Relaxed crystal structures

LaAuO3 (C2/m), relaxed in r2SCAN:
{"group": "C2/m", "cell": {"a": 13.399, "b": 5.709, "c": 4.091, "beta": 102.01}, "sites": [["La", "4i", 0.1658, 0.5, 0.2093], ["Au", "4i", 0.0853, 0, 0.8214], ["O", "4g", 0, 0.2436, 0], ["O", "8j", 0.1731, 0.2456, 0.6915]]}
